Relaxed point defects in HgGa4As4Se (R3m)

Each is one defect in a periodic cell, named by the atoms that it adds and removes. Nearby atoms may have rearranged, and its site needn't be the most stable one. Unless it was free, the lattice is the bulk crystal's, which may come from another functional.

Se in place of one Hg atom (As28Ga28Hg6Se8, charge +2), relaxed in r2SCAN:
70
Lattice="-8.0882 -7.0046 0 2.022 -10.5069 0 0 -2.3349 16.8491" pbc="T T T"
Hg -4.236 -13.866 0.123
Hg -2.146 -10.695 0.11
Hg -5.847 -10.447 0.087
Hg -3.82 -6.975 0.098
Hg -0.005 -6.971 0.064
Hg -2.254 -3.455 0.145
As -6.064 -17.527 2.465
As -4.056 -14.017 2.63
As -6.066 -10.513 2.604
As -2.041 -10.517 2.622
As -4.045 -6.999 2.609
As -0.014 -7.023 2.589
As -2.026 -3.501 2.639
Ga -6.07 -15.213 3.343
Ga -6.072 -8.178 3.34
Ga -4.047 -11.689 3.408
Ga 0.017 -11.665 3.355
Ga -2.023 -8.182 3.385
Ga -4.037 -4.68 3.395
Ga 0.013 -4.696 3.362
As -6.076 -15.193 5.804
As -4.053 -11.678 5.844
As 0.011 -11.662 5.815
As -6.081 -8.164 5.804
As -2.028 -8.173 5.834
As -4.056 -4.668 5.84
As -0.004 -4.672 5.817
Ga -4.046 -16.351 6.615
Ga -6.067 -12.86 6.604
Ga -2.006 -12.843 6.609
Ga -4.047 -9.341 6.606
Ga 0.006 -9.343 6.621
Ga -2.018 -5.843 6.615
Ga 0.011 -2.343 6.607
As -4.052 -16.341 9.073
As -6.07 -12.845 9.062
As -2.018 -12.842 9.068
As -4.044 -9.342 9.067
As 0.001 -9.334 9.079
As -2.031 -5.843 9.077
As -0.002 -2.336 9.068
Ga -6.055 -10.515 9.839
Ga -2.011 -3.511 9.849
Ga -6.06 -17.519 9.856
Ga -4.037 -14.009 9.852
Ga -2.007 -10.513 9.855
Ga -4.05 -7.02 9.855
Ga 0.01 -7.001 9.858
As -6.068 -17.509 12.333
As -4.038 -14.005 12.32
As -6.055 -10.521 12.316
As -2.023 -10.497 12.327
As -4.048 -7.011 12.333
As 0.003 -6.998 12.334
As -2.027 -3.504 12.322
Ga -6.044 -15.175 13.092
Ga -2.016 -15.185 13.082
Ga -4.019 -11.685 13.094
Ga 0.01 -11.684 13.071
Ga -6.069 -8.198 13.053
Ga -2.012 -8.174 13.096
Ga 0.014 -4.656 13.065
Se -2.138 -15.253 15.509
Se -6.135 -15.093 15.52
Se -0.123 -11.704 15.529
Se -3.953 -11.592 15.522
Se -6.019 -8.174 15.549
Se -1.961 -8.059 15.522
Se -0.01 -4.706 15.561
Se -8.032 -9.355 16.378

Se in place of one Hg atom (As28Ga28Hg6Se8, charge +1, atomic moments summing to 0.6 μB), relaxed in r2SCAN:
70
Lattice="-8.0882 -7.0046 0 2.022 -10.5069 0 0 -2.3349 16.8491" pbc="T T T"
Hg -4.226 -13.953 0.129
Hg -2.178 -10.655 0.127
Hg -5.904 -10.452 0.086
Hg 0.011 -7.02 0.079
Hg -3.746 -6.927 0.098
Hg -2.276 -3.391 0.165
As -6.086 -17.513 2.44
As -4.069 -14.023 2.645
As -6.072 -10.503 2.609
As -2.036 -10.524 2.642
As -4.053 -7.003 2.61
As -0.008 -7.03 2.61
As -2.031 -3.491 2.658
Ga -6.121 -8.15 3.333
Ga -6.071 -15.256 3.371
Ga -4.052 -11.689 3.406
Ga 0.052 -11.643 3.378
Ga -2.032 -8.182 3.389
Ga -4.041 -4.682 3.399
Ga 0.012 -4.697 3.356
As -6.08 -15.183 5.831
As -4.058 -11.674 5.849
As 0.001 -11.666 5.837
As -6.081 -8.158 5.806
As -2.028 -8.171 5.843
As -4.062 -4.669 5.849
As -0.005 -4.665 5.82
Ga -4.052 -16.35 6.63
Ga -6.069 -12.852 6.617
Ga -2.016 -12.842 6.62
Ga -4.052 -9.335 6.61
Ga 0.005 -9.347 6.632
Ga -2.016 -5.836 6.616
Ga 0.012 -2.334 6.617
As -4.051 -16.342 9.088
As -6.07 -12.841 9.073
As -2.024 -12.839 9.078
As -4.052 -9.335 9.069
As 0 -9.343 9.084
As -2.02 -5.833 9.072
As 0.002 -2.334 9.078
Ga -6.057 -17.522 9.883
Ga -4.038 -14.01 9.866
Ga -6.057 -10.515 9.868
Ga -2.02 -10.506 9.86
Ga -4.032 -7.008 9.853
Ga 0.012 -7.013 9.851
Ga -2.011 -3.505 9.862
As -4.038 -14.007 12.333
As -6.064 -10.512 12.339
As -2.04 -10.499 12.323
As -4.023 -6.998 12.313
As 0.014 -7.025 12.306
As -2.018 -3.501 12.33
As -6.065 -17.524 12.356
Ga -6.04 -15.191 13.108
Ga -2.005 -15.182 13.092
Ga -4.033 -11.684 13.117
Ga -0.016 -11.675 13.087
Ga -6.025 -8.172 13.078
Ga -2.003 -8.177 13.098
Ga 0.012 -4.702 13.064
Se -2.154 -15.22 15.518
Se -6.11 -15.128 15.535
Se -0.18 -11.697 15.525
Se -4.001 -11.579 15.542
Se -5.88 -8.148 15.521
Se -1.9 -8.017 15.518
Se -0.046 -4.83 15.512
Se -8.025 -9.372 15.892

Se in place of one Ga atom (As28Ga27Hg7Se8, charge +1), relaxed in r2SCAN:
70
Lattice="-8.0882 -7.0046 0 2.022 -10.5069 0 0 -2.3349 16.8491" pbc="T T T"
Hg -6.062 -10.486 -0.002
Hg -2.034 -10.512 -0.001
Hg -4.029 -7.024 0.032
Hg -2.014 -3.507 0
As -3.872 -13.936 2.492
As 1.992 -10.703 2.482
As -6.06 -10.515 2.545
As -2.043 -10.48 2.543
As -0.173 -6.925 2.516
As -1.987 -3.452 2.539
As -4.086 -6.993 2.571
Se -6.034 -15.184 3.328
Ga -0.066 -11.659 3.388
Ga -4.031 -11.629 3.369
Ga -6.052 -8.202 3.379
Ga -2.094 -8.189 3.379
Ga -3.966 -4.677 3.359
Ga 0.005 -4.615 3.362
As -4.046 -11.67 5.819
As -0.012 -11.672 5.828
As -6.077 -8.18 5.823
As -2.04 -8.166 5.826
As -4.034 -4.659 5.813
As -0.012 -4.661 5.813
As -6.063 -15.184 5.951
Ga -3.984 -16.373 6.629
Ga -6.066 -12.801 6.629
Ga -2.022 -12.846 6.629
Ga -0.039 -9.362 6.637
Ga -4.042 -9.345 6.63
Ga -2.012 -5.838 6.628
Ga 0.001 -2.34 6.627
As -4.044 -16.34 9.081
As -6.071 -12.84 9.081
As -2.027 -12.841 9.078
As -4.047 -9.336 9.078
As -0.004 -9.336 9.086
As -2.025 -5.833 9.078
As -0.004 -2.334 9.076
Ga -6.057 -17.519 9.874
Ga -4.036 -14.012 9.882
Ga -6.057 -10.509 9.878
Ga -2.019 -10.512 9.882
Ga -4.034 -7.008 9.881
Ga 0.004 -7.006 9.882
Ga -2.014 -3.505 9.879
As -6.064 -17.516 12.335
As -4.045 -14.01 12.34
As -6.066 -10.511 12.335
As -2.02 -10.51 12.338
As -4.041 -7.007 12.337
As 0.003 -7.01 12.339
As -2.019 -3.504 12.335
Ga -6.054 -15.188 13.116
Ga -2.01 -15.184 13.108
Ga -4.033 -11.68 13.114
Ga 0.013 -11.683 13.111
Ga -6.054 -8.182 13.107
Ga -2.012 -8.182 13.115
Ga 0.012 -4.68 13.109
Se -6.071 -15.163 15.537
Se -2.005 -15.167 15.524
Se -4.044 -11.667 15.53
Se -0.017 -11.664 15.532
Se -6.042 -8.179 15.528
Se -2.042 -8.162 15.531
Se -0.002 -4.669 15.524
Hg -6.06 -19.823 16.786
Hg -4.04 -16.345 16.797
Hg -0.011 -9.326 16.826

As in place of one Se atom (As29Ga28Hg7Se6, charge -1), relaxed in r2SCAN:
70
Lattice="-8.0882 -7.0046 0 2.022 -10.5069 0 0 -2.3349 16.8491" pbc="T T T"
Hg -4.209 -13.935 0.007
Hg -4.036 -6.998 0.028
As -6.076 -17.496 2.548
As -2.038 -10.511 2.548
As -4.039 -14.014 2.561
As -6.072 -10.488 2.55
As -4.053 -6.997 2.572
As -0.025 -7.01 2.553
As -2.019 -3.5 2.552
Ga -6.064 -15.169 3.34
Ga -4.051 -11.683 3.341
Ga 0.005 -11.675 3.329
Ga -6.07 -8.173 3.343
Ga -2.021 -8.186 3.342
Ga -4.031 -4.667 3.347
Ga 0.018 -4.679 3.337
As -6.075 -15.173 5.809
As -4.052 -11.67 5.811
As -0.005 -11.667 5.801
As -6.075 -8.163 5.811
As -2.033 -8.174 5.811
As -4.046 -4.665 5.814
As -0.005 -4.666 5.809
Ga -4.04 -16.342 6.615
Ga -6.062 -12.845 6.615
Ga -2.015 -12.841 6.611
Ga -4.043 -9.342 6.616
Ga 0.003 -9.342 6.616
Ga -2.014 -5.843 6.612
Ga 0.004 -2.338 6.611
As -4.049 -16.336 9.074
As -6.073 -12.841 9.073
As -2.024 -12.838 9.068
As -4.05 -9.338 9.074
As -0.002 -9.338 9.075
As -2.026 -5.837 9.069
As -0.002 -2.335 9.068
Ga -6.057 -17.521 9.887
Ga -4.034 -14.007 9.888
Ga -6.059 -10.517 9.885
Ga -2.013 -10.509 9.882
Ga -4.041 -7.007 9.882
Ga 0.003 -7.008 9.891
Ga -2.013 -3.507 9.879
As -6.066 -17.516 12.34
As -4.047 -14.008 12.341
As -6.069 -10.517 12.339
As -2.019 -10.504 12.337
As -4.05 -7.005 12.336
As 0.002 -7.011 12.343
As -2.024 -3.505 12.333
Ga -2.013 -15.181 13.138
Ga -4.026 -11.679 13.138
Ga 0.012 -11.687 13.139
Ga -6.058 -8.191 13.137
Ga -2.019 -8.174 13.141
Ga 0.002 -4.681 13.142
Ga -6.053 -15.187 13.167
Se -2.016 -15.239 15.537
Se -0.06 -11.68 15.539
Se -4.046 -11.65 15.539
Se -6.047 -8.171 15.538
Se -2.028 -8.175 15.543
Se 0.033 -4.626 15.542
As -6.078 -15.181 15.552
Hg -6.044 -13.013 16.839
Hg -2.061 -12.915 16.839
Hg 2.002 -12.789 16.838
Hg 0.136 -9.274 16.843
Hg -1.966 -5.831 16.845

As in place of one Hg atom (As29Ga28Hg6Se7, charge +1), relaxed in r2SCAN:
70
Lattice="-8.0882 -7.0046 0 2.022 -10.5069 0 0 -2.3349 16.8491" pbc="T T T"
Hg -4.154 -13.951 0.082
Hg -2.093 -10.614 0.089
Hg -5.938 -10.468 0.079
Hg -3.925 -7 0.082
Hg 0.007 -6.989 0.064
Hg -2.145 -3.469 0.105
As -6.071 -17.535 2.461
As -4.064 -14.024 2.611
As -6.07 -10.504 2.608
As -2.024 -10.522 2.615
As -4.067 -7.004 2.609
As -0.002 -7.034 2.597
As -2.022 -3.495 2.623
Ga -6.061 -15.252 3.362
Ga -4.044 -11.692 3.389
Ga 0.047 -11.658 3.382
Ga -6.107 -8.164 3.372
Ga -2.03 -8.183 3.368
Ga -4.036 -4.675 3.378
Ga 0.01 -4.698 3.357
As -6.076 -15.183 5.816
As -4.057 -11.676 5.839
As -0.005 -11.672 5.834
As -6.073 -8.169 5.827
As -2.028 -8.172 5.823
As -4.055 -4.666 5.832
As -0.006 -4.67 5.817
Ga -4.044 -16.348 6.616
Ga -6.069 -12.858 6.61
Ga -2.019 -12.843 6.619
Ga -4.041 -9.34 6.615
Ga 0.003 -9.344 6.621
Ga -2.018 -5.842 6.61
Ga 0.006 -2.34 6.615
As -4.047 -16.339 9.073
As -6.07 -12.842 9.069
As -2.028 -12.842 9.075
As -4.045 -9.341 9.071
As -0.002 -9.333 9.078
As -2.028 -5.839 9.069
As -0.004 -2.336 9.073
Ga -6.056 -10.515 9.85
Ga -6.059 -17.514 9.855
Ga -4.04 -14.012 9.866
Ga -2.013 -10.508 9.861
Ga -4.04 -7.013 9.859
Ga 0.007 -7.003 9.866
Ga -2.017 -3.511 9.851
As -6.068 -17.496 12.319
As -4.045 -14.004 12.331
As -6.054 -10.513 12.314
As -2.026 -10.492 12.326
As -4.039 -7.002 12.327
As -0.003 -6.99 12.338
As -2.032 -3.505 12.314
Ga 0.012 -11.68 13.046
Ga -6.062 -8.182 13.043
Ga -6.057 -15.168 13.11
Ga -2.019 -15.182 13.103
Ga -4.022 -11.68 13.107
Ga -2.011 -8.17 13.117
Ga 0.013 -4.648 13.073
Se -2.087 -15.219 15.525
Se -6.109 -15.124 15.534
Se -0.041 -11.708 15.491
Se -3.993 -11.629 15.532
Se -6.053 -8.185 15.497
Se -1.989 -8.112 15.542
Se -0.005 -4.642 15.538
As -8.078 -9.318 16.433

Hg in place of one Se atom (As28Ga28Hg8Se6, charge -2), loosely relaxed in r2SCAN:
70
Lattice="-8.0882 -7.0046 0 2.022 -10.5069 0 0 -2.3349 16.8491" pbc="T T T"
Hg -3.849 -13.481 0.241
Hg -5.965 -11.345 0.388
As -6.067 -17.527 2.467
As -2.032 -10.531 2.528
As -4.051 -7.055 2.501
As -0.044 -7.07 2.531
As -1.986 -3.563 2.538
As -3.99 -14.058 2.741
As -6.062 -10.539 2.788
Ga -6.095 -15.21 3.323
Ga 0.025 -11.711 3.263
Ga -6.067 -8.159 3.34
Ga -3.98 -4.745 3.349
Ga -2.018 -8.22 3.362
Ga 0.006 -4.789 3.409
Ga -4.002 -11.716 3.464
As 0.012 -11.688 5.748
As -6.083 -15.206 5.796
As -6.081 -8.189 5.809
As -2.065 -8.206 5.836
As -4.015 -4.718 5.82
As -0.026 -4.725 5.848
As -4.012 -11.695 5.907
Ga -4.04 -16.366 6.591
Ga -6.059 -12.88 6.621
Ga -1.959 -12.885 6.597
Ga -0.016 -9.369 6.595
Ga -0.004 -2.387 6.563
Ga -4.058 -9.362 6.662
Ga -2.024 -5.887 6.66
As -4.066 -16.369 9.034
As -1.988 -12.871 9.044
As -0.008 -2.404 9.007
As -6.081 -12.872 9.082
As -4.072 -9.366 9.113
As -0.032 -9.373 9.053
As -2.06 -5.861 9.097
Ga -6.079 -17.601 9.762
Ga -4.006 -14.032 9.816
Ga -2.032 -10.557 9.891
Ga -6.081 -10.543 9.91
Ga -4.078 -7.027 9.894
Ga -0.033 -7.036 9.869
Ga -2.003 -3.528 9.912
As -6.113 -17.617 12.169
As -4.062 -14.042 12.235
As -2.066 -10.549 12.349
As -4.107 -7.011 12.333
As -0.074 -7.028 12.303
As -6.11 -10.529 12.372
As -2.037 -3.52 12.374
Ga -6.113 -15.281 12.811
Ga -2.043 -15.192 13.144
Ga -4.085 -11.741 13.141
Ga -2.089 -8.208 13.119
Ga -0.014 -11.683 13.161
Ga -6.112 -8.18 13.158
Ga -0.016 -4.715 13.206
Hg -5.681 -15.441 15.183
Se -1.742 -14.974 15.522
Se -2.323 -8.279 15.491
Se -4.273 -11.957 15.551
Se 0.084 -11.306 15.553
Se -6.121 -7.893 15.558
Se 0.234 -4.777 15.593
Hg -0.042 -2.369 16.683
Hg -1.947 -12.512 16.79
Hg -4.381 -9.578 16.764
Hg 0.053 -8.548 16.808
Hg -1.903 -5.916 16.797

Hg in place of one Se atom (As28Ga28Hg8Se6, charge -1, atomic moments summing to 0.6 μB), loosely relaxed in r2SCAN:
70
Lattice="-8.0882 -7.0046 0 2.022 -10.5069 0 0 -2.3349 16.8491" pbc="T T T"
Hg 0.064 -6.459 0.112
Hg -3.792 -13.599 0.204
Hg -6.095 -11.297 0.306
As -6.082 -17.52 2.491
As -2.042 -10.511 2.524
As -4.072 -7.025 2.504
As -2.009 -3.539 2.533
As -0.057 -7.039 2.641
As -4.032 -14.019 2.708
As -6.082 -10.511 2.734
Ga -6.094 -15.213 3.339
Ga 0.004 -11.698 3.28
Ga -6.077 -8.149 3.349
Ga -4.007 -4.713 3.343
Ga -4.03 -11.672 3.44
Ga -2.065 -8.211 3.369
Ga -0.006 -4.724 3.429
As -6.082 -15.202 5.806
As 0.003 -11.678 5.752
As -6.085 -8.182 5.812
As -2.069 -8.191 5.835
As -4.036 -4.696 5.811
As -4.027 -11.686 5.885
As -0.034 -4.707 5.857
Ga -4.039 -16.363 6.598
Ga -6.066 -12.871 6.614
Ga -1.973 -12.866 6.592
Ga -0.022 -9.36 6.594
Ga -2.04 -5.87 6.647
Ga -0.01 -2.374 6.571
Ga -4.062 -9.356 6.654
As -4.053 -16.371 9.042
As -1.987 -12.868 9.039
As -0.005 -2.407 9.01
As -6.077 -12.87 9.073
As -4.065 -9.366 9.105
As -0.03 -9.375 9.052
As -2.059 -5.865 9.092
Ga -6.073 -17.601 9.745
Ga -4.004 -14.028 9.8
Ga -2.029 -10.557 9.89
Ga -6.071 -10.545 9.898
Ga -4.065 -7.035 9.901
Ga -0.024 -7.038 9.855
Ga -2.003 -3.535 9.901
As -6.089 -17.628 12.152
As -4.031 -14.036 12.225
As -0.029 -7.043 12.299
As -2.048 -10.555 12.357
As -6.091 -10.54 12.363
As -4.069 -7.032 12.352
As -2.018 -3.533 12.37
Ga -6.047 -15.296 12.789
Ga -2.031 -15.204 13.115
Ga -4.068 -11.744 13.147
Ga 0.01 -11.691 13.14
Ga -6.095 -8.194 13.135
Ga -2.031 -8.217 13.133
Ga 0.006 -4.733 13.179
Hg -5.807 -15.507 15.197
Se -1.829 -14.968 15.519
Se -2.184 -8.268 15.536
Se -6.13 -7.927 15.544
Se -4.281 -11.922 15.567
Se 0.115 -11.369 15.55
Se 0.212 -4.789 15.582
Hg -0.014 -2.395 16.74
Hg -1.969 -12.486 16.8
Hg -4.313 -9.515 16.767
Hg -1.92 -5.877 16.797

Hg in place of one As atom (As27Ga28Hg8Se7, charge +1), loosely relaxed in r2SCAN:
70
Lattice="-8.0882 -7.0046 0 2.022 -10.5069 0 0 -2.3349 16.8491" pbc="T T T"
Hg -6.975 -7.643 0.703
As -4.051 -14.095 2.522
As -6.068 -10.62 2.461
As -2.15 -10.497 2.51
As -3.892 -6.943 2.467
As -0.055 -6.932 2.511
As -2.037 -3.43 2.532
Hg 1.704 -10.32 2.952
Ga -5.837 -8.272 3.136
Ga -4.106 -11.766 3.36
Ga -1.987 -8.174 3.384
Ga -4.027 -4.669 3.378
Ga -0.039 -4.588 3.363
Ga -6.145 -14.776 3.541
Ga -0.395 -11.759 3.541
As -6.147 -8.122 5.65
As -4.096 -11.659 5.815
As -2.067 -8.132 5.825
As -4.082 -4.637 5.828
As -0.047 -4.639 5.815
As -6.117 -15.1 5.928
As -0.097 -11.651 5.927
Ga -4.064 -16.337 6.605
Ga -4.096 -9.308 6.57
Ga -2.055 -5.806 6.639
Ga -0.026 -2.31 6.595
Ga -6.106 -12.759 6.695
Ga -2.106 -12.841 6.696
Ga -0.065 -9.299 6.678
As -4.081 -9.319 9.048
As -4.073 -16.342 9.072
As -6.097 -12.807 9.129
As -2.065 -12.834 9.131
As -0.033 -9.319 9.12
As -2.048 -5.817 9.089
As -0.02 -2.315 9.06
Ga -6.084 -17.512 9.895
Ga -4.072 -14.018 9.91
Ga -6.077 -10.476 9.903
Ga -2.046 -10.497 9.913
Ga -4.058 -7.001 9.889
Ga -0.021 -6.985 9.91
Ga -2.029 -3.491 9.894
As -6.082 -17.53 12.351
As -4.054 -14.012 12.365
As -6.065 -10.501 12.355
As -2.031 -10.501 12.387
As -4.053 -7.006 12.353
As -0.007 -6.995 12.36
As -2.028 -3.49 12.355
Ga -6.062 -15.2 13.104
Ga -2.016 -15.188 13.13
Ga -6.058 -8.183 13.143
Ga -2.016 -8.167 13.14
Ga 0.011 -4.666 13.134
Ga -4.039 -11.681 13.161
Ga 0.001 -11.682 13.215
Se -6.104 -15.262 15.514
Se -2.054 -15.192 15.55
Se 0.314 -11.938 15.607
Se -4.006 -11.657 15.582
Se -6.163 -8.216 15.564
Se -1.845 -8.14 15.554
Se -0.005 -4.545 15.554
Hg -6.097 -12.953 16.708
Hg -3.941 -9.175 16.714
Hg -4.06 -16.385 16.809
Hg -1.876 -12.784 16.781
Hg 0.05 -9.672 16.817
Hg -1.982 -5.777 16.812

Hg in place of one As atom (As27Ga28Hg8Se7, charge +3), relaxed in r2SCAN:
70
Lattice="-8.0882 -7.0046 0 2.022 -10.5069 0 0 -2.3349 16.8491" pbc="T T T"
Hg -1.925 -10.654 0.026
Hg -5.945 -10.448 0.013
Hg -3.967 -7.193 0.012
Hg 0.044 -6.857 0.017
Hg -6.105 -17.463 2.485
As -4.026 -14.014 2.507
As -6.108 -10.542 2.541
As -3.996 -6.952 2.535
As -0.027 -6.976 2.546
As -2.018 -3.53 2.525
As -2.071 -10.51 2.553
Ga -4.093 -11.697 3.401
Ga -2.009 -8.178 3.406
Ga -4.046 -4.649 3.4
Ga -0.022 -4.645 3.43
Ga -6.064 -14.795 3.5
Ga -0.312 -11.856 3.503
Ga -5.733 -8.344 3.509
As -4.065 -11.671 5.837
As -2.041 -8.159 5.84
As -4.043 -4.652 5.832
As -6.072 -15.173 5.871
As 0.003 -11.659 5.869
As -6.101 -8.151 5.869
As -0.016 -4.673 5.85
Ga -4.018 -16.319 6.647
Ga -4.031 -9.349 6.644
Ga -0.023 -9.319 6.648
Ga -6.071 -12.817 6.668
Ga -2.044 -12.845 6.651
Ga -2.028 -5.837 6.651
Ga -0.006 -2.364 6.657
As -4.051 -16.335 9.086
As -6.073 -12.837 9.104
As -2.022 -12.833 9.09
As -4.059 -9.329 9.087
As -0.004 -9.335 9.086
As -2.029 -5.826 9.088
As -0.002 -2.326 9.095
Ga -6.059 -17.512 9.883
Ga -4.037 -14.01 9.874
Ga -6.064 -10.508 9.89
Ga -2.019 -10.502 9.864
Ga -4.038 -6.997 9.868
Ga -0.003 -7.007 9.87
Ga -2.009 -3.501 9.887
As -6.061 -17.518 12.347
As -4.037 -14.005 12.328
As -2.036 -10.497 12.32
As -4.023 -6.991 12.319
As 0.007 -7.024 12.321
As -6.072 -10.502 12.354
As -2.012 -3.497 12.35
Ga -6.043 -15.188 13.08
Ga -2.004 -15.175 13.089
Ga -4.039 -11.678 13.087
Ga -0.008 -11.668 13.089
Ga -6.025 -8.161 13.084
Ga -2.006 -8.178 13.097
Ga 0.014 -4.708 13.085
Se -2.037 -15.217 15.517
Se -6.079 -15.116 15.507
Se -3.956 -11.754 15.516
Se -0.1 -11.553 15.545
Se -2.04 -8.223 15.521
Se -5.868 -8.1 15.53
Se -0.02 -4.874 15.531
Hg -8.043 -9.366 15.911
Hg -4.144 -16.272 16.821
Hg -2.142 -5.946 16.838

Hg in place of one As atom (As27Ga28Hg8Se7, charge -1), relaxed in r2SCAN:
70
Lattice="-8.0882 -7.0046 0 2.022 -10.5069 0 0 -2.3349 16.8491" pbc="T T T"
Hg -4.117 -14.307 0.038
Hg 0.082 -7.142 0.037
Hg -4.205 -6.944 0.019
Hg -5.935 -10.554 0.076
Hg -2.161 -3.645 0.08
Hg -0.138 -0.969 0.176
As -2.209 -10.414 2.504
Hg -6.032 -17.395 2.594
As -4.076 -14.017 2.594
As -6.096 -10.379 2.607
As -3.883 -6.894 2.555
As 0.071 -6.921 2.594
As -2.06 -3.353 2.609
Ga -4.146 -11.651 3.344
Ga -0.18 -11.454 3.26
Ga -1.94 -8.108 3.336
Ga -5.897 -7.972 3.325
Ga -0.029 -4.554 3.34
Ga -4.032 -4.593 3.391
Ga -6.069 -15.073 3.576
As -4.044 -11.629 5.818
As -0.011 -11.616 5.761
As -6.023 -8.125 5.812
As -2.003 -8.124 5.813
As 0.005 -4.615 5.82
As -4.049 -4.624 5.854
As -6.058 -15.106 5.978
Ga -2.005 -12.792 6.62
Ga -4.011 -9.296 6.63
Ga -0.001 -9.329 6.641
Ga -2.004 -5.796 6.623
Ga 0.016 -2.269 6.582
Ga -4.012 -16.332 6.677
Ga -6.049 -12.763 6.677
As -4.029 -16.324 9.132
As -6.066 -12.797 9.122
As -2.03 -12.814 9.082
As -4.025 -9.316 9.096
As -0.007 -9.345 9.087
As -2.019 -5.816 9.085
As -0.007 -2.296 9.061
Ga -6.055 -17.496 9.914
Ga -4.03 -13.989 9.913
Ga -6.057 -10.462 9.892
Ga -2.01 -10.5 9.925
Ga -4.019 -6.995 9.931
Ga 0.011 -7.021 9.857
Ga -2.02 -3.479 9.884
As -0.019 -13.967 12.345
As -6.06 -10.459 12.338
As 0.005 -7.004 12.29
As -6.071 -17.501 12.37
As -4.038 -13.995 12.371
As -2.033 -10.481 12.38
As -4.027 -6.988 12.398
Ga 0.007 -4.651 13.02
Ga -4.053 -11.667 13.148
Ga -6.061 -15.166 13.15
Ga -2.004 -15.172 13.185
Ga -0.008 -11.65 13.191
Ga -1.988 -8.154 13.184
Ga -6.047 -8.15 13.197
Se -0.019 -5.252 15.304
Se -4.016 -11.665 15.549
Se -6.006 -15.219 15.566
Se -2.111 -15.25 15.599
Se 0.208 -11.811 15.575
Se -6.333 -8.422 15.57
Se -2.033 -8.319 15.595
Hg -1.906 -12.801 16.798

Hg in place of one As atom (As27Ga28Hg8Se7, charge -3), relaxed in r2SCAN:
70
Lattice="-8.0882 -7.0046 0 2.022 -10.5069 0 0 -2.3349 16.8491" pbc="T T T"
Hg -4.047 -14.095 0.038
Hg -6.132 -10.507 0.012
Hg -1.983 -10.44 0.028
Hg -4.122 -6.897 0.037
Hg -1.939 -3.484 0.02
Hg 0.006 -7.192 0.065
Hg -7.993 -7.186 0.432
As -3.982 -13.924 2.583
As -6.073 -10.557 2.562
As -2.042 -10.466 2.579
As -4.026 -7.106 2.581
As 0.024 -6.9 2.601
As -2.152 -3.543 2.565
Hg -6.103 -17.41 3.108
Ga -0.047 -11.747 3.324
Ga -4.02 -11.626 3.331
Ga -6.066 -8.244 3.331
Ga -1.937 -8.151 3.32
Ga -4.097 -4.786 3.322
Ga -0.063 -4.597 3.302
Ga -6.003 -15.011 3.37
As -0.085 -11.699 5.843
As -4.059 -11.646 5.825
As -2.021 -8.154 5.806
As -4.075 -4.665 5.809
As -0.016 -4.629 5.8
As -6.068 -15.068 5.866
As -6.02 -8.199 5.854
Ga -4.061 -16.352 6.597
Ga 0.021 -9.342 6.563
Ga -2.019 -5.82 6.582
Ga -0.011 -2.3 6.6
Ga -6.071 -12.787 6.675
Ga -2.056 -12.846 6.665
Ga -4.016 -9.331 6.666
As -0.006 -9.344 9.042
As -4.046 -16.338 9.076
As -2.06 -12.854 9.123
As -6.075 -12.794 9.132
As -4.019 -9.333 9.121
As -2.015 -5.822 9.051
As -0.007 -2.324 9.074
Ga -6.063 -17.507 9.878
Ga -4.061 -14.021 9.924
Ga -6.053 -10.474 9.923
Ga -2.001 -10.515 9.912
Ga -4.018 -6.99 9.877
Ga 0.006 -7.021 9.862
Ga -2.02 -3.5 9.884
As -6.06 -17.524 12.33
As 0.003 -7.054 12.307
As -4.009 -6.981 12.325
As -2.021 -3.501 12.333
As -4.057 -14.023 12.374
As -6.071 -10.496 12.36
As -2.033 -10.513 12.357
Ga -6.011 -8.148 13.133
Ga 0.004 -4.732 13.09
Ga -6.059 -15.213 13.158
Ga -2.001 -15.173 13.163
Ga -4.047 -11.687 13.161
Ga 0 -11.671 13.154
Ga -2.011 -8.188 13.154
Se -6.092 -15.204 15.549
Se 0.104 -11.773 15.519
Se -6.147 -8.198 15.496
Se -0.005 -4.66 15.45
Se -2.03 -15.172 15.554
Se -4.055 -11.651 15.555
Se -1.997 -8.202 15.55

Hg in place of one As atom (As27Ga28Hg8Se7, charge +2, atomic moments summing to 0.5 μB), relaxed in r2SCAN:
70
Lattice="-8.0882 -7.0046 0 2.022 -10.5069 0 0 -2.3349 16.8491" pbc="T T T"
Hg -4.124 -13.943 0.007
Hg -1.97 -10.638 0.038
Hg -5.949 -10.478 0.05
Hg -3.945 -7.181 0.049
Hg 0.04 -6.861 0.035
Hg -2.137 -3.603 0.041
As -4.049 -14.057 2.54
Hg -6.053 -17.524 2.645
As -6.091 -10.534 2.572
As -2.142 -10.502 2.56
As -3.955 -6.958 2.563
As -0.048 -6.951 2.564
As -2.031 -3.449 2.564
Ga -4.118 -11.725 3.403
Ga -0.252 -11.688 3.442
Ga -5.861 -8.231 3.385
Ga -2.013 -8.181 3.402
Ga -4.033 -4.649 3.394
Ga -0.034 -4.609 3.404
Ga -6.119 -14.891 3.468
As -4.059 -11.681 5.84
As -0.005 -11.663 5.849
As -6.064 -8.166 5.821
As -2.026 -8.169 5.842
As -4.044 -4.661 5.832
As -0.012 -4.661 5.837
As -6.075 -15.179 5.863
Ga -4.022 -16.35 6.627
Ga -2.031 -12.851 6.641
Ga -4.033 -9.347 6.632
Ga -2.018 -5.837 6.633
Ga 0.015 -2.336 6.624
Ga -6.072 -12.822 6.652
Ga -0.013 -9.341 6.654
As -4.049 -16.341 9.075
As -6.072 -12.839 9.094
As -2.022 -12.841 9.086
As -4.05 -9.337 9.081
As 0.001 -9.341 9.093
As -2.024 -5.829 9.079
As 0 -2.329 9.074
Ga -6.053 -17.521 9.882
Ga -4.036 -14.017 9.87
Ga -6.062 -10.507 9.88
Ga -2.016 -10.51 9.865
Ga -4.034 -7.003 9.858
Ga 0.002 -7.01 9.865
Ga -2.006 -3.502 9.88
As -6.059 -17.525 12.347
As -4.038 -14.009 12.327
As -6.072 -10.504 12.345
As -2.034 -10.5 12.322
As -4.019 -6.992 12.311
As 0.011 -7.029 12.316
As -2.01 -3.499 12.348
Ga -6.041 -15.195 13.087
Ga -2.004 -15.177 13.095
Ga -4.04 -11.679 13.09
Ga -0.01 -11.67 13.101
Ga -6.017 -8.163 13.088
Ga -2.004 -8.178 13.101
Ga 0.016 -4.713 13.087
Se -2.03 -15.215 15.521
Se -6.069 -15.137 15.512
Se -3.986 -11.737 15.515
Se -2.037 -8.205 15.524
Se -5.863 -8.106 15.528
Se -0.016 -4.879 15.527
Se -0.103 -11.566 15.553
Hg -8.038 -9.374 15.903
